Relaxed structures from a DFT study of interstitial As in GaAl7N8 (Cm)

They can include metastable forms and reference structures, such as a clean host or a free molecule. Learned potentials proposed many of the starting structures, and made any amorphous part.

A periodic cell (Al28AsGa4N32, charge +3), relaxed in HSE06:
65
Lattice="-5.0094 -6.2314 -5.3961 5.0094 -6.2314 5.3961 -5.0098 -6.2314 5.3975" pbc="T T T"
Al -4.068 -7.758 -2.601
N -4.261 -9.394 -1.78
N -4.297 -6.179 -1.756
Al -2.374 -9.476 -1.702
Al -2.396 -6.079 -1.71
Al -5.091 -12.352 -0.06
Ga -0.026 -12.457 -0.002
N -6.946 -12.382 -0.028
N -6.955 -9.35 -0.016
Ga -4.999 -9.338 0.007
Al -4.994 -6.292 -0.014
N -1.868 -9.352 0.069
Al 0.009 -9.358 0.066
N -1.905 -6.192 0.055
N -2.181 -3 0.14
Al -7.517 -10.875 0.928
N -4.388 -10.939 0.918
Al -2.499 -10.905 0.907
N 0.623 -10.901 0.928
N -4.366 -7.767 0.924
Al -2.479 -7.783 0.908
N 0.644 -7.829 0.929
Al -2.636 -4.742 0.941
N 0.76 -4.714 0.93
N 0.695 -1.576 0.913
As -1.006 -2.7 1.557
N -2.168 -14.098 2.534
N -1.849 -10.969 2.678
Al -4.97 -10.898 2.693
Al 0.042 -10.935 2.695
N -6.861 -10.841 2.723
Al -4.988 -7.804 2.699
N -1.853 -7.768 2.688
Al 0.033 -7.78 2.695
N -1.945 -4.665 2.709
Al 0.062 -4.685 2.699
N -7.059 -14.003 2.764
Al -5.08 -14.024 2.773
Al -2.396 -9.366 3.426
N -4.303 -9.357 3.523
N -4.517 -15.595 3.625
N -4.401 -12.479 3.557
Al -2.485 -12.486 3.572
N 0.614 -9.354 3.568
Al 2.529 -9.307 3.605
N -4.394 -6.263 3.581
Al -2.515 -6.253 3.592
Al 2.502 -6.257 3.586
N 0.602 -6.233 3.599
Al -2.648 -15.634 3.669
N -1.863 -12.544 5.342
Al -4.082 -9.414 5.316
Ga -4.964 -12.472 5.421
N -2.088 -9.39 5.356
Ga -0.051 -9.415 5.352
N 3.009 -6.238 5.393
Al 2.067 -7.607 6.202
Al -2.483 -14.048 6.306
Al -2.368 -11.056 6.339
N 0.513 -10.964 6.322
Al -2.195 -7.723 6.259
N 0.234 -7.736 6.301
N -1.879 -14.025 8.104
N -1.86 -10.96 8.116
Al 0.001 -10.955 8.13

A periodic cell (Al28AsGa4N32, charge +2, net moment 1 μB), relaxed in HSE06:
65
Lattice="-5.0094 -6.2314 -5.3961 5.0094 -6.2314 5.3961 -5.0098 -6.2314 5.3975" pbc="T T T"
Al -5.004 -7.768 -2.705
Al -2.482 -6.193 -1.853
N -4.408 -9.35 -1.827
Al -2.434 -9.34 -1.811
N -4.449 -6.183 -1.778
Al -2.461 -3.123 -1.766
Ga -5.237 -9.478 -0.071
N -6.874 -12.436 0.014
Al -4.975 -12.428 0.032
N -1.927 -12.45 0.015
N -1.634 -9.451 -0.039
N -7.129 -9.348 -0.018
As -3.371 -7.719 0.014
N -1.876 -6.22 0.025
N -1.886 -3.109 0.02
Al -7.506 -10.941 0.935
N -4.37 -10.858 0.908
Al -2.447 -10.877 0.894
N -4.931 -7.644 0.878
Al -2.497 -4.65 0.919
N 0.597 -4.584 0.933
N 0.638 -1.57 0.931
N 0.665 -10.927 0.954
N 0.514 -7.81 0.954
Al -1.393 -7.894 1.056
N -6.898 -13.996 2.691
Al -5.006 -14.003 2.67
N -1.883 -13.994 2.695
N -6.872 -10.878 2.703
N -1.893 -10.856 2.694
Al 0.002 -10.86 2.69
Al -4.982 -10.845 2.684
N -1.892 -4.67 2.699
Al -0.006 -4.668 2.696
N -1.706 -7.779 2.837
Al -5.085 -7.747 2.761
Al 0.207 -7.76 2.916
N -4.375 -15.566 3.508
Al -2.509 -15.559 3.518
N -4.396 -12.432 3.499
Al -2.517 -12.428 3.523
N 0.678 -9.38 3.612
N -4.405 -9.29 3.586
Al -2.488 -9.311 3.606
N -4.363 -6.224 3.555
Al -2.454 -6.224 3.608
Al 2.53 -6.17 3.626
N 0.652 -6.147 3.649
Al -4.756 -15.701 5.308
Ga -4.846 -12.346 5.326
Al -0.27 -12.244 5.329
N -2.106 -12.381 5.365
Al -5.001 -9.298 5.403
N -1.942 -9.322 5.406
Ga 0.003 -9.31 5.423
Ga -4.997 -6.237 5.403
Al -2.488 -13.977 6.318
N 0.607 -10.93 6.296
Al -2.545 -10.823 6.328
Al -2.483 -7.76 6.293
Al 2.527 -7.775 6.294
N 0.638 -7.728 6.308
N -1.981 -13.992 8.135
N -1.878 -10.89 8.082
Al 0.019 -10.908 8.076

A periodic cell (Al28AsGa4N32, charge +1), relaxed in HSE06:
65
Lattice="-5.0094 -6.2314 -5.3961 5.0094 -6.2314 5.3961 -5.0098 -6.2314 5.3975" pbc="T T T"
Al -5.047 -7.763 -2.618
Al -2.348 -3.089 -1.906
N -4.368 -9.319 -1.839
Al -2.478 -9.326 -1.831
N -4.424 -6.191 -1.79
Al -2.52 -6.215 -1.817
N -1.897 -6.293 -0.063
N -6.988 -12.424 0.035
N -1.956 -12.406 -0.044
Ga -0.043 -12.384 -0.026
Ga -5.038 -9.353 -0.015
N -6.983 -9.309 0.003
N -1.912 -9.344 -0.035
Al -0.011 -9.322 -0.009
Al -4.992 -6.223 0.011
N -1.962 -3.139 0.024
Al -2.535 -7.8 0.833
Al -7.554 -10.853 0.895
N -4.417 -10.937 0.884
Al -2.527 -10.88 0.863
N 0.581 -10.84 0.913
N -4.421 -7.777 0.881
N 0.614 -7.809 0.91
N 0.498 -4.668 0.938
Al -2.239 -4.849 1.015
N 0.407 -1.517 0.967
N -6.926 -13.997 2.648
Al -5.062 -10.949 2.636
N -1.973 -7.783 2.628
Al -5.047 -7.728 2.643
Al -4.994 -14.007 2.687
N -6.927 -10.929 2.663
N -1.933 -10.851 2.685
Al -0.003 -10.875 2.69
Al -0.005 -7.77 2.692
N -1.901 -13.995 2.771
N -1.844 -4.668 2.804
Al 0.024 -4.654 2.753
Al -2.778 -9.328 3.385
N -4.385 -12.442 3.541
N -4.625 -9.343 3.506
N 0.763 -9.346 3.461
N -4.431 -15.571 3.582
Al -2.528 -15.563 3.609
Al -2.5 -12.418 3.599
N -4.402 -6.238 3.579
Al -2.517 -6.232 3.612
N 0.602 -6.216 3.586
Al 2.488 -6.195 3.564
As -0.878 -8.698 5
N -2.584 -9.269 5.324
Ga -4.99 -12.499 5.356
N -1.904 -12.389 5.398
Al -4.934 -9.331 5.386
Al -0.006 -6.251 5.378
Ga 1.02 -9.572 5.564
Al -2.512 -13.976 6.28
Al -2.607 -10.906 6.304
N 0.788 -7.675 6.381
Al 2.67 -7.683 6.356
Al -2.762 -7.623 6.38
N 0.882 -11.177 6.466
N -1.894 -10.872 8.04
N -1.903 -13.948 8.059
Al 0.019 -10.914 8.101

A periodic cell (Al28AsGa4N32, net moment 1 μB), relaxed in HSE06:
65
Lattice="-5.0094 -6.2314 -5.3961 5.0094 -6.2314 5.3961 -5.0098 -6.2314 5.3975" pbc="T T T"
Al -5.023 -7.823 -2.726
Al -2.641 -6.237 -2.335
N -4.451 -6.238 -1.867
N -4.379 -9.334 -1.836
Al -2.5 -9.314 -1.802
Al -2.5 -3.161 -1.802
As -1.475 -6.237 -0.434
N -6.964 -9.346 -0.061
Ga -5.054 -9.434 -0.039
N -1.937 -9.316 0.027
Al -0.003 -9.286 0.027
N -1.937 -3.159 0.027
Al -0.003 -3.189 0.027
Al -4.757 -6.237 0.079
N -2.875 -6.237 0.652
Al -7.55 -10.873 0.764
N -4.388 -10.972 0.892
Al -2.505 -10.927 0.881
N 0.584 -10.873 0.883
N 0.584 -1.602 0.882
N -4.619 -7.933 1.009
N 0.798 -7.9 1.001
N 0.798 -4.575 1.001
Al -2.727 -7.982 1.11
Al -2.727 -4.492 1.11
N -6.915 -14.095 2.51
N -6.915 -10.843 2.51
Al -4.998 -14.007 2.669
N -1.885 -14.042 2.66
Al -4.998 -10.93 2.669
N -1.885 -10.896 2.66
Al -0.013 -10.883 2.67
Al 0.023 -7.814 2.699
Al 0.023 -4.661 2.699
N -1.884 -7.868 2.76
Al -5.062 -7.828 2.793
N -1.884 -4.607 2.76
N -4.246 -12.469 3.483
Al -2.366 -12.469 3.545
N -4.384 -6.237 3.544
Al -2.486 -6.237 3.523
N -4.438 -15.536 3.626
Al -2.532 -15.529 3.601
N -4.438 -9.402 3.626
Al -2.532 -9.409 3.601
N 0.63 -9.373 3.561
N 0.563 -6.237 3.588
Al 2.462 -6.237 3.616
N -1.955 -9.36 5.335
N -1.935 -6.237 5.348
N -1.896 -12.469 5.411
Ga -0.045 -9.273 5.357
Al -0.024 -6.237 5.38
N 3.058 -6.237 5.391
Ga -4.297 -12.469 5.472
Al -2.541 -7.834 6.161
Al 2.505 -7.779 6.277
N 0.622 -7.735 6.288
Al -2.315 -14.078 6.366
Al -2.315 -10.86 6.365
N 0.391 -10.774 6.405
N -1.911 -14.028 8.198
N -1.911 -10.91 8.198
Al -0.053 -10.878 8.189
Ga -0.015 -12.469 10.772

A periodic cell (Al28AsGa4N32, charge -1), relaxed in HSE06:
65
Lattice="-5.0094 -6.2314 -5.3961 5.0094 -6.2314 5.3961 -5.0098 -6.2314 5.3975" pbc="T T T"
Al -5.018 -7.811 -2.716
Al -2.626 -6.237 -2.26
N -4.362 -9.328 -1.84
Al -2.482 -9.306 -1.8
N -4.446 -6.237 -1.834
Al -2.482 -3.168 -1.801
As -1.611 -6.243 -0.3
Ga -5.064 -9.462 -0.052
N -6.975 -9.354 -0.063
N -1.932 -9.401 0.024
Al -0.011 -9.293 0.027
Al -0.01 -3.182 0.027
N -1.931 -3.077 0.023
Al -4.741 -6.237 0.136
Al -7.549 -10.898 0.749
N -4.397 -10.996 0.895
Al -2.511 -10.956 0.888
N 0.587 -10.881 0.886
N 0.586 -1.594 0.886
N -4.601 -7.986 0.982
N 0.809 -7.901 0.99
N -2.939 -6.237 0.986
N 0.809 -4.573 0.99
Al -2.68 -8.015 1.062
Al -2.68 -4.46 1.063
N -6.913 -14.072 2.501
N -6.913 -10.865 2.501
Al -5.009 -13.995 2.677
N -1.887 -14.02 2.671
Al -5.009 -10.943 2.677
N -1.887 -10.918 2.671
Al -0.009 -10.895 2.68
N -1.846 -7.924 2.748
Al 0.041 -7.826 2.688
N -1.846 -4.551 2.749
Al 0.041 -4.648 2.689
Al -5.05 -7.843 2.761
Al -2.495 -6.237 3.365
N -4.262 -12.469 3.512
N -4.398 -6.237 3.516
N -4.44 -15.531 3.623
Al -2.531 -15.52 3.596
Al -2.374 -12.469 3.587
N -4.44 -9.407 3.623
Al -2.531 -9.418 3.596
N 0.647 -9.377 3.556
N 0.577 -6.237 3.571
Al 2.479 -6.237 3.602
N -1.966 -9.352 5.332
Ga -0.054 -9.245 5.344
N -1.948 -6.237 5.273
N -1.845 -12.469 5.426
Al -0.045 -6.238 5.355
N 3.064 -6.238 5.378
Ga -4.425 -12.468 5.477
Al -2.539 -7.808 6.145
Al -2.321 -14.069 6.349
Al -2.32 -10.868 6.349
Al 2.499 -7.752 6.284
N 0.613 -7.711 6.291
N 0.408 -10.72 6.378
N -1.901 -14.033 8.179
N -1.902 -10.904 8.179
Al -0.041 -10.864 8.158
Ga -0.007 -12.469 10.752

A periodic cell (Al28AsGa4N32, charge -2, net moment 1 μB), relaxed in HSE06:
65
Lattice="-5.0094 -6.2314 -5.3961 5.0094 -6.2314 5.3961 -5.0098 -6.2314 5.3975" pbc="T T T"
Al -5.018 -7.804 -2.708
Al -2.677 -6.237 -2.431
N -4.364 -9.332 -1.833
Al -2.475 -9.312 -1.795
N -4.49 -6.237 -1.792
Al -2.475 -3.163 -1.795
As -1.672 -6.237 -0.385
Ga -5.082 -9.473 -0.039
N -6.993 -9.391 -0.038
N -1.935 -9.401 0.024
Al -0.016 -9.284 0.019
Al -0.016 -3.191 0.019
N -1.934 -3.074 0.024
Al -4.755 -6.237 0.142
Al -7.568 -10.988 0.804
N -4.377 -10.999 0.894
Al -2.496 -10.952 0.898
N 0.547 -10.851 0.88
N 0.547 -1.624 0.88
N -4.601 -7.994 0.986
Al -2.678 -8.009 1.047
N 0.79 -7.888 0.983
N -2.943 -6.237 0.968
N 0.79 -4.587 0.983
Al -2.678 -4.466 1.047
N -6.85 -14.143 2.528
N -6.85 -10.794 2.528
Al -4.987 -14.01 2.681
N -1.89 -14.027 2.688
Al -4.987 -10.928 2.681
N -1.89 -10.911 2.689
Al -0.008 -10.903 2.688
N -1.839 -7.924 2.727
Al 0.044 -7.827 2.688
N -1.839 -4.551 2.727
Al 0.044 -4.648 2.688
Al -5.049 -7.845 2.764
Al -2.479 -6.237 3.351
N -4.249 -12.469 3.509
N -4.39 -6.237 3.519
N -4.416 -15.543 3.629
Al -2.519 -15.541 3.613
Al -2.364 -12.469 3.608
N -4.416 -9.395 3.629
Al -2.519 -9.397 3.613
N 0.646 -9.374 3.563
N 0.601 -6.237 3.558
Al 2.492 -6.237 3.604
N -1.89 -6.237 5.191
Al -0.019 -6.238 5.34
N -1.851 -12.469 5.446
N -1.984 -9.315 5.358
Ga -0.072 -9.233 5.357
Ga -5.004 -6.238 5.375
N 3.071 -6.237 5.385
Ga -4.503 -12.469 5.463
Al -2.559 -7.718 6.2
Al -2.337 -14.08 6.349
Al -2.337 -10.857 6.349
Al 2.513 -7.754 6.294
N 0.632 -7.707 6.29
N 0.408 -10.713 6.382
N -1.901 -14.025 8.18
N -1.901 -10.912 8.18
Al -0.039 -10.862 8.16

A periodic cell (Al28AsGa4N32, charge -3), relaxed in HSE06:
65
Lattice="-5.0094 -6.2314 -5.3961 5.0094 -6.2314 5.3961 -5.0098 -6.2314 5.3975" pbc="T T T"
Al -5.02 -7.857 -2.753
N -4.474 -6.256 -1.912
Al -2.632 -6.263 -1.932
Al -2.535 -9.382 -1.825
Al -7.511 -9.343 -1.797
Al -2.503 -3.129 -1.793
N -4.409 -9.299 -1.701
N -2.268 -6.279 -0.114
N -6.943 -12.491 0.044
N -1.98 -12.455 0.014
N -6.943 -9.362 -0.014
N -1.915 -9.358 -0.009
Al -0.019 -9.418 0.006
Al -4.872 -6.244 -0.045
Al -0.032 -3.219 -0.032
N -1.983 -3.06 0.022
Ga -5.023 -9.32 0.067
Al -5.044 -12.465 0.174
Al -7.566 -10.901 0.87
Al -2.528 -10.9 0.907
N 0.579 -10.949 0.883
Al -2.491 -7.806 0.904
Al -2.492 -4.67 0.89
N 0.562 -1.564 0.86
N -4.411 -10.888 0.967
N -4.387 -7.754 0.969
As 0.68 -6.303 1.14
N 0.761 -8.305 1.169
N 0.898 -4.062 1.31
N -6.97 -10.906 2.638
N -6.941 -14.06 2.672
Al -5.028 -14.063 2.701
N -1.897 -14.052 2.688
N -1.894 -10.892 2.682
Al -0.008 -10.897 2.663
Al -5.014 -10.828 2.734
N -1.877 -7.795 2.71
Al -4.972 -7.75 2.728
N -1.898 -4.671 2.715
Al 0.012 -7.817 2.833
Al 0.022 -4.671 2.821
N -4.324 -12.505 3.304
N -4.406 -15.588 3.619
Al -2.463 -12.478 3.59
N 0.622 -9.417 3.641
N -4.338 -9.257 3.564
Al -2.482 -9.348 3.594
N -4.338 -6.217 3.576
Al -2.449 -6.241 3.616
Al 2.457 -6.247 3.597
N 0.586 -6.242 3.874
Ga -5.444 -11.864 4.817
N -1.732 -12.48 5.328
N -1.894 -9.371 5.367
Ga 0.016 -9.381 5.433
Ga 4.967 -6.26 5.377
Al -2.437 -14.017 6.337
Al -2.575 -7.875 6.277
Al 2.469 -7.772 6.315
Al -2.428 -10.941 6.353
N 0.626 -10.946 6.362
N 0.587 -7.81 6.353
Al 0.04 -10.921 8.129
N -1.843 -14.033 8.158
N -1.816 -10.939 8.176

A periodic cell (Al28AsGa4N32, charge +5), relaxed in HSE06:
65
Lattice="-5.0094 -6.2314 -5.3961 5.0094 -6.2314 5.3961 -5.0098 -6.2314 5.3975" pbc="T T T"
Al -4.987 -7.909 -2.686
Al -7.443 -9.407 -1.833
N -4.317 -9.383 -1.767
As -1.653 -6.277 -1.77
Al -2.444 -9.416 -1.725
N -4.839 -6.332 -1.721
Al -2.434 -3.089 -1.744
N -6.968 -9.392 0.001
Ga -5.023 -9.366 0.025
N -1.883 -6.283 0
N -1.896 -3.174 0.013
Ga 0.013 -0.045 0.029
Al -5.009 -6.289 0.127
Al -0.005 -3.141 0.071
N -1.773 -9.421 0.155
Al -2.614 -11.055 0.748
Al -7.463 -10.956 0.826
N -4.452 -10.984 0.902
Al -2.531 -7.823 0.909
Al -2.486 -4.684 0.93
N 0.546 -10.844 1.018
N 0.637 -7.909 0.969
N -4.376 -7.819 0.984
N 0.661 -4.642 0.981
N 0.642 -1.607 0.964
Al -0.9 -9.698 2.002
Al -4.829 -14.143 2.618
N -1.911 -14.082 2.683
Al -4.304 -10.9 2.722
N -2.255 -10.852 2.684
N -1.766 -7.956 2.678
Al -5.015 -7.817 2.75
N -1.84 -4.754 2.696
N -6.83 -14.061 2.763
N -7.257 -11.066 2.773
Al 0.181 -7.681 2.783
Al 0.053 -4.682 2.753
Al 0.89 -11.182 2.854
N -4.323 -15.644 3.534
N 0.55 -9.429 3.473
N -4.836 -12.473 3.578
Al -1.76 -12.459 3.602
N -4.336 -6.283 3.595
Al -2.45 -6.279 3.599
Al 2.568 -6.252 3.597
N -4.452 -9.342 3.681
N 0.669 -6.201 3.658
Al -2.61 -9.265 3.811
Al -4.817 -15.59 5.257
Ga 0.002 -9.419 5.396
N -1.905 -6.292 5.409
Al -0.009 -6.286 5.41
N 3.099 -6.31 5.385
N -1.939 -12.482 5.468
N -1.922 -9.361 5.493
Ga -4.809 -12.482 5.558
Al -2.458 -14.066 6.312
N 0.653 -10.98 6.314
Al -2.504 -7.807 6.34
N 0.648 -7.813 6.255
Al 2.536 -7.845 6.295
Al -2.461 -10.923 6.378
N -1.902 -14.064 8.108
Al 0.059 -10.978 8.097
N -1.83 -10.919 8.157

A periodic cell (Al28AsGa4N32, charge +5), relaxed in DD-RSH-CAM:
65
Lattice="-5.0094 -6.2314 -5.3961 5.0094 -6.2314 5.3961 -5.0098 -6.2314 5.3975" pbc="T T T"
Al -4.99 -7.774 -2.759
N -4.447 -6.213 -1.856
N -4.34 -9.257 -1.831
Al -2.551 -6.152 -1.808
Al -2.471 -3.138 -1.828
Al -2.472 -9.177 -1.745
N -6.926 -9.353 -0.055
Ga -9.966 -12.412 0.008
N -6.84 -12.426 0.032
Al -4.944 -12.429 0.021
Ga -4.991 -9.352 -0.035
N -1.846 -9.336 -0.009
N -1.753 -3.092 -0.014
N -2.202 -6.055 0.149
Al -7.468 -10.887 0.91
N -4.348 -10.886 0.901
Al -2.463 -10.893 0.88
N 0.667 -10.842 0.892
Al -2.365 -7.87 0.911
N -4.325 -7.591 0.928
As -1.518 -4.596 0.891
N 0.288 -4.616 0.919
N 0.694 -1.516 0.892
N 0.645 -7.822 0.953
Al -3.612 -5.832 1.586
N -2.244 -4.704 2.496
N -1.871 -14.053 2.665
Al -5.004 -13.965 2.687
N -6.885 -13.927 2.738
N -6.877 -10.887 2.71
Al -4.983 -10.872 2.666
N -1.851 -10.874 2.66
Al 0.032 -10.867 2.659
Al -5.013 -7.817 2.696
Al 0.044 -7.77 2.719
N -1.864 -7.744 2.694
Al 0.784 -4.644 2.749
Al -2.463 -12.449 3.438
N -4.343 -6.163 3.416
N -4.345 -12.419 3.487
N -4.343 -9.319 3.53
N -4.47 -15.52 3.611
Al -2.568 -15.544 3.558
Al -2.456 -9.341 3.551
N 0.661 -9.337 3.567
N 0.642 -6.242 3.615
Al -2.358 -6.258 3.702
Al 2.528 -6.34 3.652
Al -0.204 -12.556 5.188
Ga -4.397 -12.5 5.335
N -2.096 -12.507 5.332
Al -4.758 -9.194 5.297
Al -4.962 -15.555 5.419
N -1.982 -9.287 5.374
Ga 0.025 -9.272 5.36
N 3.126 -6.239 5.39
Al -2.477 -14.108 6.325
Al -1.907 -10.889 6.256
N 0.657 -7.752 6.315
Al 2.536 -7.772 6.308
Al -2.442 -7.728 6.333
N 0.045 -11 6.358
N -1.861 -14.041 8.096
N -2.162 -10.876 8.133
Al -0.235 -10.776 8.275

A periodic cell (Al28AsGa4N32, charge +4, net moment 1 μB), relaxed in DD-RSH-CAM:
65
Lattice="-5.0094 -6.2314 -5.3961 5.0094 -6.2314 5.3961 -5.0098 -6.2314 5.3975" pbc="T T T"
Al -5.154 -7.766 -2.637
N -4.401 -9.347 -1.883
N -4.405 -6.258 -1.851
Al -2.503 -6.234 -1.823
Al -2.423 -9.346 -1.736
Al -0.458 -3.115 -0.221
Al -4.907 -12.314 -0.076
Al -4.906 -6.379 -0.076
N -1.985 -12.471 0.014
N -6.811 -12.404 -0.022
N -6.955 -9.346 0.027
N -1.872 -9.346 0.037
N -1.985 -6.222 0.014
Ga -0.016 -6.218 0.007
N -2.295 -3.115 -0.023
Ga -5.02 -9.346 0.053
Al 0.022 -9.346 0.066
Al -7.513 -10.921 0.902
N -4.352 -10.9 0.933
Al -2.477 -10.882 0.936
N 0.61 -10.92 0.926
N -4.352 -7.792 0.933
Al -2.477 -7.811 0.936
N 0.61 -7.773 0.926
N 0.313 -4.457 0.907
N 0.313 -1.772 0.907
Al -2.579 -4.752 0.963
N -2.008 -14.009 2.733
N -6.911 -10.923 2.69
Al -5.018 -10.912 2.683
N -1.918 -10.887 2.743
Al -0.033 -10.925 2.685
Al -5.018 -7.781 2.684
N -1.918 -7.806 2.743
Al -0.033 -7.768 2.685
N -2.008 -4.684 2.733
N -6.815 -14.018 2.754
Al -0.144 -4.695 2.759
Al -4.912 -14.008 2.875
Al 2.444 -9.346 3.423
N 0.578 -9.346 3.47
N 0.604 -6.203 3.546
N -4.378 -12.409 3.614
Al -2.505 -12.418 3.64
N -4.508 -9.347 3.598
Al -2.592 -9.347 3.586
N -4.378 -6.283 3.614
Al -2.506 -6.275 3.64
Al 2.506 -6.228 3.574
N -4.391 -15.578 3.673
Al -2.526 -15.578 3.655
Ga 0.508 -9.346 5.32
N -1.801 -12.52 5.375
Ga 4.994 -6.243 5.403
N -2.085 -9.346 5.496
Al -2.504 -14.003 6.298
Al -1.57 -11.004 6.322
N 0.422 -10.973 6.336
Al -1.57 -7.689 6.322
N 0.423 -7.72 6.336
Al 2.431 -7.71 6.359
As -3.535 -9.347 6.679
N -1.902 -14.002 8.086
N -1.806 -10.907 8.15
Al 0.098 -10.916 8.271

A periodic cell (Al28AsGa4N32, charge +2, net moment 1 μB), relaxed in DD-RSH-CAM:
65
Lattice="-5.0094 -6.2314 -5.3961 5.0094 -6.2314 5.3961 -5.0098 -6.2314 5.3975" pbc="T T T"
Al -5.007 -7.771 -2.708
Al -2.486 -6.194 -1.861
N -4.415 -9.353 -1.836
Al -2.442 -9.335 -1.804
N -4.455 -6.182 -1.782
Al -2.462 -3.122 -1.767
Ga -5.223 -9.466 -0.074
Ga -10.004 -12.469 0.009
N -1.927 -12.455 0.012
N -6.874 -12.438 0.013
Al -4.973 -12.426 0.032
N -1.627 -9.466 -0.036
N -7.119 -9.346 -0.014
As -3.358 -7.692 0.008
N -1.89 -6.226 0.03
N -1.887 -3.112 0.02
Al -7.504 -10.94 0.935
N -4.372 -10.857 0.907
Al -2.447 -10.885 0.894
N -4.904 -7.629 0.879
Al -2.506 -4.649 0.923
N 0.594 -4.589 0.93
N 0.636 -1.572 0.93
N 0.671 -10.927 0.953
N 0.512 -7.81 0.952
Al -1.386 -7.915 1.061
N -6.894 -13.995 2.691
Al -5.003 -14.002 2.671
N -1.887 -13.996 2.694
N -6.87 -10.878 2.704
N -1.891 -10.858 2.695
Al 0.006 -10.856 2.688
Al -4.981 -10.848 2.682
N -1.893 -4.671 2.698
Al -0.006 -4.668 2.693
N -1.708 -7.781 2.838
Al -5.08 -7.741 2.759
Al 0.199 -7.761 2.913
N -4.373 -15.565 3.513
Al -2.508 -15.561 3.523
N -4.396 -12.431 3.501
Al -2.517 -12.428 3.525
N 0.679 -9.374 3.609
N -4.407 -9.29 3.584
Al -2.489 -9.314 3.608
N -4.364 -6.22 3.556
Al -2.455 -6.224 3.607
N 0.649 -6.151 3.645
Al 2.526 -6.172 3.626
Al -4.762 -15.705 5.31
Ga -4.848 -12.352 5.327
Al -0.265 -12.243 5.332
N -2.101 -12.382 5.37
Al -5 -9.3 5.404
N -1.944 -9.322 5.406
Ga 0.004 -9.307 5.421
Al -2.495 -13.98 6.317
N 0.6 -10.923 6.298
Al -2.548 -10.821 6.331
Al -2.486 -7.763 6.297
Al 2.523 -7.775 6.293
N 0.635 -7.726 6.309
N -1.974 -13.992 8.13
N -1.882 -10.888 8.086
Al 0.016 -10.905 8.076

A periodic cell (Al28AsGa4N32, charge +1), relaxed in DD-RSH-CAM:
65
Lattice="-5.0094 -6.2314 -5.3961 5.0094 -6.2314 5.3961 -5.0098 -6.2314 5.3975" pbc="T T T"
Al -5.043 -7.767 -2.624
Al -2.35 -3.09 -1.909
N -4.37 -9.321 -1.84
Al -2.481 -9.326 -1.832
N -4.424 -6.194 -1.793
Al -2.519 -6.213 -1.816
N -1.898 -6.29 -0.06
N -6.992 -12.42 0.035
N -1.951 -12.405 -0.043
Ga -0.04 -12.386 -0.03
Ga -5.036 -9.355 -0.016
N -6.981 -9.308 0.004
N -1.913 -9.342 -0.034
Al -0.009 -9.321 -0.006
Al -4.988 -6.222 0.011
N -1.965 -3.134 0.025
Al -2.539 -7.796 0.833
Al -7.557 -10.85 0.894
N -4.42 -10.941 0.883
Al -2.531 -10.882 0.86
N 0.58 -10.842 0.909
N -4.424 -7.778 0.881
N 0.609 -7.808 0.915
N 0.496 -4.666 0.938
Al -2.259 -4.848 1.013
N 0.414 -1.517 0.963
N -6.925 -13.996 2.65
Al -5.059 -10.949 2.636
N -1.976 -7.783 2.627
Al -5.045 -7.729 2.642
Al -4.99 -14.002 2.692
N -6.922 -10.928 2.662
N -1.932 -10.853 2.682
Al 0 -10.877 2.685
Al -0.006 -7.776 2.7
N -1.895 -13.993 2.771
N -1.845 -4.667 2.797
Al 0.022 -4.654 2.751
Al -2.773 -9.33 3.388
N -4.385 -12.438 3.548
N 0.767 -9.353 3.456
N -4.618 -9.343 3.507
N -4.431 -15.57 3.582
Al -2.526 -15.562 3.611
Al -2.501 -12.417 3.599
N -4.404 -6.238 3.576
Al -2.519 -6.23 3.609
N 0.602 -6.215 3.584
Al 2.487 -6.197 3.566
As -0.875 -8.718 5.008
N -2.576 -9.273 5.324
Ga -4.992 -12.498 5.36
N -1.905 -12.391 5.399
Al -4.937 -9.331 5.388
Al -0.003 -6.26 5.379
Ga 1.02 -9.557 5.558
Al -2.517 -13.978 6.281
Al -2.611 -10.908 6.306
N 0.795 -7.671 6.393
Al 2.667 -7.675 6.36
Al -2.757 -7.624 6.379
N 0.87 -11.163 6.458
N -1.893 -10.873 8.041
N -1.901 -13.949 8.059
Al 0.022 -10.914 8.099

A periodic cell (Al28AsGa4N32, net moment 1 μB), relaxed in DD-RSH-CAM:
65
Lattice="-5.0094 -6.2314 -5.3961 5.0094 -6.2314 5.3961 -5.0098 -6.2314 5.3975" pbc="T T T"
Al -5.022 -7.824 -2.727
Al -2.64 -6.237 -2.339
N -4.449 -6.238 -1.871
N -4.38 -9.334 -1.837
Al -2.502 -9.315 -1.803
Al -2.502 -3.16 -1.803
As -1.482 -6.237 -0.431
N -6.964 -9.346 -0.061
Ga -5.052 -9.43 -0.037
N -1.939 -9.316 0.028
Al -0.002 -9.287 0.027
N -1.939 -3.159 0.028
Al -0.002 -3.188 0.027
Al -4.751 -6.237 0.08
N -2.871 -6.237 0.654
Al -7.549 -10.87 0.765
N -4.388 -10.972 0.892
Al -2.506 -10.928 0.882
N 0.586 -10.871 0.884
N 0.586 -1.604 0.883
N -4.614 -7.929 1.011
N 0.796 -7.9 1.001
N 0.796 -4.574 1.001
Al -2.726 -7.979 1.113
Al -2.726 -4.496 1.113
N -6.915 -14.094 2.509
N -6.915 -10.843 2.509
Al -4.997 -14.008 2.667
N -1.884 -14.042 2.66
Al -4.997 -10.93 2.667
N -1.884 -10.896 2.66
Al -0.013 -10.883 2.669
Al 0.024 -7.814 2.699
Al 0.024 -4.661 2.699
N -1.885 -7.867 2.762
Al -5.063 -7.828 2.791
N -1.885 -4.608 2.762
N -4.246 -12.469 3.48
Al -2.369 -12.469 3.54
N -4.385 -6.237 3.543
Al -2.488 -6.237 3.527
N -4.437 -15.537 3.625
Al -2.53 -15.53 3.602
N -4.437 -9.401 3.625
Al -2.53 -9.408 3.602
N 0.629 -9.372 3.559
N 0.565 -6.237 3.588
Al 2.464 -6.237 3.616
N -1.955 -9.36 5.335
N -1.91 -12.469 5.411
Ga -0.043 -9.276 5.359
N -1.935 -6.237 5.35
Al -0.022 -6.237 5.38
N 3.056 -6.237 5.391
Ga -4.291 -12.469 5.469
Al -2.54 -7.836 6.162
Al 2.503 -7.779 6.278
N 0.621 -7.734 6.288
Al -2.321 -14.081 6.366
Al -2.321 -10.857 6.366
N 0.395 -10.777 6.407
N -1.91 -14.028 8.196
N -1.91 -10.909 8.196
Al -0.053 -10.879 8.187
Ga -0.014 -12.469 10.773
